Relaxed structures: C2/m CoGe(001) on I4/mmm TiAl3(001)

2 cells of CoGe(001) on 3 of TiAl3(001), with [010] along [100]; the film is strained by +3.0% and −0.9% in the plane and −0.6% along its normal. The learned potential PET-MAD placed the film on the substrate, for up to three pairs of terminations. DFT then relaxed up to 6 Å on each side of the interface, with the rest of the substrate held and the rest of the film rigid, and the same atoms of each slab alone.

The interface (27 Al, 24 Co, 24 Ge and 9 Ti atoms), relaxed in r2SCAN+rVV10:
84
Lattice="3.8156 0 0 0 11.4469 0 0 0 38.4" pbc="T T F"
Al 3.814 3.811 6.531
Al 3.814 7.627 6.531
Al 3.814 11.442 6.531
Ti 1.906 1.902 6.636
Ti 1.906 5.718 6.636
Ti 1.906 9.534 6.636
Al 3.814 1.909 8.681
Al 1.904 3.814 8.681
Al 3.814 5.724 8.681
Al 1.904 7.63 8.681
Al 3.814 9.54 8.681
Al 1.904 11.445 8.681
Al 1.907 1.908 10.819
Al 1.907 5.723 10.819
Al 1.907 9.539 10.819
Ti 0 0 10.883
Ti 0 3.816 10.883
Ti 0 7.631 10.883
Al 1.907 0.003 12.992
Al 3.815 1.911 13
Al 1.907 3.803 13.014
Al 3.815 5.707 12.985
Al 1.907 7.63 12.991
Al 3.815 9.546 12.99
Al 3.814 11.439 15.044
Ti 1.907 5.688 15.092
Al 3.814 7.634 15.051
Ti 1.907 1.92 15.21
Al 3.814 3.808 15.155
Ti 1.907 9.539 15.157
Al 3.814 5.78 17.019
Al 1.906 11.367 17.035
Al 3.814 1.917 17.156
Al 1.906 7.552 17.178
Al 3.814 9.451 17.436
Al 1.906 3.94 17.502
Co 1.906 1.746 18.473
Co 3.814 7.45 18.676
Ge 3.814 5.232 19.534
Ge 1.906 10.97 19.552
Ge 3.814 2.347 19.82
Ge 1.906 8.111 19.875
Co 1.906 3.796 20.109
Co 3.814 9.559 20.12
Co 1.906 1.443 20.933
Co 3.814 7.173 21.024
Co 3.814 4.763 21.837
Co 1.906 10.497 21.85
Ge 3.814 0.512 21.987
Ge 1.906 6.213 22.051
Ge 1.906 3.305 22.474
Ge 3.814 9.041 22.493
Co 1.906 1.056 23.346
Co 3.814 6.758 23.38
Ge 3.815 4.484 24.217
Ge 1.907 10.208 24.217
Ge 3.814 1.577 24.704
Ge 1.906 7.301 24.704
Co 1.905 3.035 24.918
Co 3.812 8.759 24.918
Co 1.906 0.632 25.745
Co 3.814 6.356 25.745
Co 3.81 3.957 26.569
Co 1.903 9.68 26.569
Ge 1.905 5.409 26.783
Ge 3.813 11.133 26.783
Ge 1.905 2.484 27.233
Ge 3.812 8.207 27.233
Co 1.906 0.189 28.16
Co 3.814 5.912 28.16
Ge 3.814 3.65 28.928
Ge 1.906 9.374 28.928
Ge 3.813 0.786 29.552
Co 1.907 2.203 29.59
Ge 1.905 6.51 29.552
Co 3.814 7.926 29.59
Co 3.811 5.508 30.635
Co 1.903 11.231 30.635
Co 3.811 2.94 31.17
Co 1.903 8.663 31.17
Ge 1.904 4.295 31.285
Ge 3.812 10.019 31.285
Ge 1.901 1.702 31.946
Ge 3.809 7.425 31.946

The strained slab of C2/m CoGe(001) alone (24 Co and 24 Ge atoms), relaxed in r2SCAN+rVV10:
48
Lattice="3.8156 0 0 0 11.4469 0 0 0 26.88" pbc="T T F"
Co 1.908 1.589 6.815
Co 0 7.312 6.815
Ge 0 5.159 7.567
Ge 1.908 10.882 7.567
Ge 0 2.498 7.746
Ge 1.908 8.221 7.748
Co 1.908 3.82 8.386
Co 0 9.544 8.386
Co 1.908 1.426 9.075
Co 0 7.149 9.076
Co 0 4.71 9.947
Co 1.908 10.433 9.947
Ge 0 0.422 10.077
Ge 1.908 6.146 10.078
Ge 1.909 3.235 10.647
Ge 0.001 8.959 10.647
Co 1.908 0.973 11.47
Co 0 6.696 11.47
Ge 0.002 4.412 12.337
Ge 1.91 10.135 12.337
Ge 0 1.505 12.825
Ge 1.908 7.228 12.825
Co 1.907 2.962 13.038
Co 3.815 8.686 13.038
Co 1.908 0.56 13.866
Co 0 6.283 13.866
Co 3.813 3.884 14.689
Co 1.905 9.607 14.689
Ge 1.908 5.337 14.903
Ge 0 11.06 14.903
Ge 1.907 2.411 15.353
Ge 3.815 8.135 15.353
Co 1.909 0.116 16.279
Co 0.001 5.84 16.279
Ge 0 3.578 17.048
Ge 1.908 9.301 17.048
Ge 3.815 0.713 17.672
Co 1.909 2.13 17.71
Ge 1.907 6.437 17.672
Co 0.001 7.853 17.71
Co 3.813 5.435 18.755
Co 1.905 11.158 18.755
Co 3.813 2.867 19.29
Co 1.905 8.59 19.29
Ge 1.906 4.223 19.405
Ge 3.814 9.946 19.405
Ge 1.903 1.629 20.066
Ge 3.811 7.352 20.066

The interface (27 Al, 24 Co, 24 Ge and 9 Ti atoms), relaxed in r2SCAN+rVV10:
84
Lattice="3.8156 0 0 0 11.4469 0 0 0 38.4" pbc="T T F"
Al 1.906 0.002 6.547
Al 0 1.908 6.547
Al 1.906 3.818 6.547
Al 0 5.724 6.547
Al 1.906 7.633 6.547
Al 0 9.539 6.547
Al 1.907 1.907 8.645
Ti 0.001 3.814 8.586
Al 1.907 5.723 8.645
Ti 0.001 7.63 8.586
Al 1.907 9.539 8.645
Ti 0.001 11.446 8.586
Al 1.907 0 10.732
Al 0 1.907 10.732
Al 1.907 3.816 10.732
Al 0 5.723 10.732
Al 1.907 7.632 10.732
Al 0 9.538 10.732
Al 3.815 3.82 12.836
Ti 1.907 1.883 12.883
Ti 1.907 5.726 12.85
Al 3.815 7.637 12.856
Ti 1.908 9.565 12.854
Al 3.815 11.444 12.882
Al 1.907 3.876 14.92
Al 3.815 1.933 14.974
Al 3.815 5.714 14.961
Al 1.907 7.624 14.954
Al 3.815 9.52 14.972
Al 1.907 11.399 15.063
Al 1.907 1.95 16.85
Ti 3.815 7.561 16.983
Ti 3.815 3.909 17.146
Al 1.907 9.446 17.081
Ti 3.815 0.015 17.486
Al 1.907 5.858 17.802
Co 1.907 3.568 18.545
Co 3.815 9.299 18.541
Ge 1.907 1.169 19.363
Ge 3.815 6.901 19.479
Ge 1.907 9.879 19.895
Ge 3.815 4.046 19.974
Co 3.815 11.325 20.189
Co 1.907 5.439 20.276
Co 1.907 3.001 20.899
Co 3.814 8.827 20.906
Co 1.907 0.601 21.792
Co 3.815 6.393 21.788
Ge 1.907 7.845 21.936
Ge 3.815 2.063 21.953
Ge 1.907 4.883 22.518
Ge 3.815 10.632 22.499
Co 1.907 2.613 23.31
Co 3.815 8.36 23.314
Ge 1.908 0.346 24.18
Ge 0.001 6.07 24.18
Ge 3.814 3.163 24.667
Ge 1.907 8.886 24.667
Co 1.905 4.621 24.881
Co 3.813 10.344 24.881
Co 1.907 2.218 25.708
Co 3.815 7.941 25.708
Co 3.811 5.542 26.532
Co 1.903 11.265 26.532
Ge 3.814 1.271 26.746
Ge 1.906 6.995 26.746
Ge 1.906 4.069 27.195
Ge 3.813 9.793 27.195
Co 1.907 1.774 28.122
Co 3.815 7.498 28.122
Ge 3.815 5.236 28.89
Ge 1.907 10.959 28.89
Ge 3.814 2.372 29.515
Ge 1.906 8.095 29.515
Co 1.908 3.788 29.552
Co 0 9.512 29.552
Co 1.904 1.369 30.598
Co 3.811 7.093 30.598
Co 3.812 4.525 31.133
Co 1.904 10.249 31.133
Ge 3.813 0.157 31.247
Ge 1.905 5.881 31.247
Ge 1.902 3.287 31.909
Ge 3.81 9.011 31.909

The interface (27 Al, 24 Co, 24 Ge and 9 Ti atoms), relaxed in r2SCAN+rVV10:
84
Lattice="3.8156 0 0 0 11.4469 0 0 0 40.32" pbc="T T F"
Al 1.906 0.002 7.436
Al 0 1.908 7.436
Al 1.906 3.818 7.436
Al 0 5.724 7.436
Al 1.906 7.633 7.436
Al 0 9.539 7.436
Al 1.907 1.907 9.534
Ti 0.001 3.814 9.475
Al 1.907 5.723 9.534
Ti 0.001 7.63 9.475
Al 1.907 9.539 9.534
Ti 0.001 11.446 9.475
Al 1.907 0 11.621
Al 0 1.907 11.621
Al 1.907 3.816 11.621
Al 0 5.723 11.621
Al 1.907 7.632 11.621
Al 0 9.538 11.621
Ti 1.908 5.722 13.747
Ti 1.908 9.533 13.743
Al 0 0.001 13.757
Ti 1.908 1.914 13.752
Al 0 3.817 13.753
Al 0 7.63 13.753
Al 1.909 11.437 15.847
Al 0.001 1.913 15.881
Al 1.909 3.821 15.895
Al 0.001 5.723 15.875
Al 1.909 7.633 15.887
Al 0.001 9.529 15.885
Al 1.909 5.712 17.93
Al 1.909 1.866 18.003
Ti 0.001 11.408 17.957
Ti 0.001 3.799 18.118
Ti 0.001 7.707 18.064
Al 1.909 9.595 18.072
Co 1.91 0.052 19.724
Co 0.002 5.687 19.721
Ge 0.002 1.643 19.919
Ge 1.91 7.387 19.879
Ge 0.002 10.03 20.247
Ge 1.91 4.34 20.286
Co 1.91 2.149 21.103
Co 0.002 7.863 21.075
Ge 0.002 5.583 22.061
Ge 1.91 11.268 22.069
Ge 0.002 2.677 22.529
Ge 1.91 8.373 22.485
Co 1.91 4.096 22.728
Co 0.002 9.814 22.721
Co 1.91 1.715 23.517
Co 0.002 7.433 23.52
Co 0.002 5.037 24.367
Co 1.91 10.769 24.379
Ge 0.002 0.774 24.575
Ge 1.91 6.503 24.572
Ge 1.91 3.583 25.059
Ge 0.002 9.306 25.059
Co 1.91 1.311 25.917
Co 0.002 7.035 25.917
Ge 0.005 4.763 26.774
Ge 1.913 10.486 26.774
Ge 0.003 1.856 27.262
Ge 1.911 7.58 27.262
Co 1.91 3.314 27.475
Co 0.002 9.037 27.475
Co 1.91 0.891 28.304
Co 0.002 6.615 28.304
Co 0.002 4.198 29.105
Co 1.91 9.922 29.105
Ge 1.91 5.643 29.357
Ge 0.002 11.367 29.357
Ge 1.91 2.742 29.796
Ge 0.003 8.465 29.796
Co 1.907 0.432 30.699
Co 3.815 6.155 30.699
Ge 0.002 3.812 31.535
Ge 1.91 9.536 31.535
Co 1.91 2.43 32.075
Co 0.003 8.153 32.075
Ge 0.003 0.951 32.239
Ge 1.911 6.674 32.239
Co 0.003 5.609 32.955
Co 1.911 11.333 32.955

The strained slab of C2/m CoGe(001) alone (24 Co and 24 Ge atoms), relaxed in r2SCAN+rVV10:
48
Lattice="3.8156 0 0 0 11.4469 0 0 0 26.88" pbc="T T F"
Co 1.911 0.054 6.896
Co 0.003 5.777 6.896
Ge 0.003 1.435 7.028
Ge 1.911 7.158 7.028
Ge 1.911 4.356 7.351
Ge 0.003 10.08 7.351
Co 1.911 2.151 8.095
Co 0.003 7.875 8.095
Ge 0.003 5.465 9.147
Ge 1.911 11.188 9.147
Ge 0.003 2.633 9.55
Ge 1.911 8.356 9.55
Co 1.911 4.044 9.799
Co 0.003 9.768 9.799
Co 1.911 1.648 10.527
Co 0.003 7.371 10.527
Co 0.003 4.989 11.44
Co 1.911 10.712 11.44
Ge 0.003 0.737 11.621
Ge 1.911 6.461 11.621
Ge 1.911 3.531 12.105
Ge 0.003 9.255 12.105
Co 1.911 1.26 12.963
Co 0.003 6.984 12.963
Ge 0.006 4.712 13.819
Ge 1.914 10.435 13.819
Ge 0.004 1.805 14.307
Ge 1.912 7.528 14.307
Co 1.911 3.263 14.521
Co 0.003 8.986 14.521
Co 1.911 0.84 15.35
Co 0.003 6.564 15.35
Co 0.003 4.147 16.151
Co 1.911 9.87 16.151
Ge 1.911 5.592 16.403
Ge 0.003 11.315 16.403
Ge 1.911 2.69 16.841
Ge 0.004 8.414 16.841
Co 1.908 0.38 17.745
Co 0 6.104 17.745
Ge 0.003 3.761 18.581
Ge 1.911 9.485 18.581
Co 1.911 2.378 19.12
Co 0.004 8.102 19.12
Ge 0.004 0.899 19.284
Ge 1.912 6.623 19.284
Co 0.004 5.558 20.001
Co 1.912 11.281 20.001
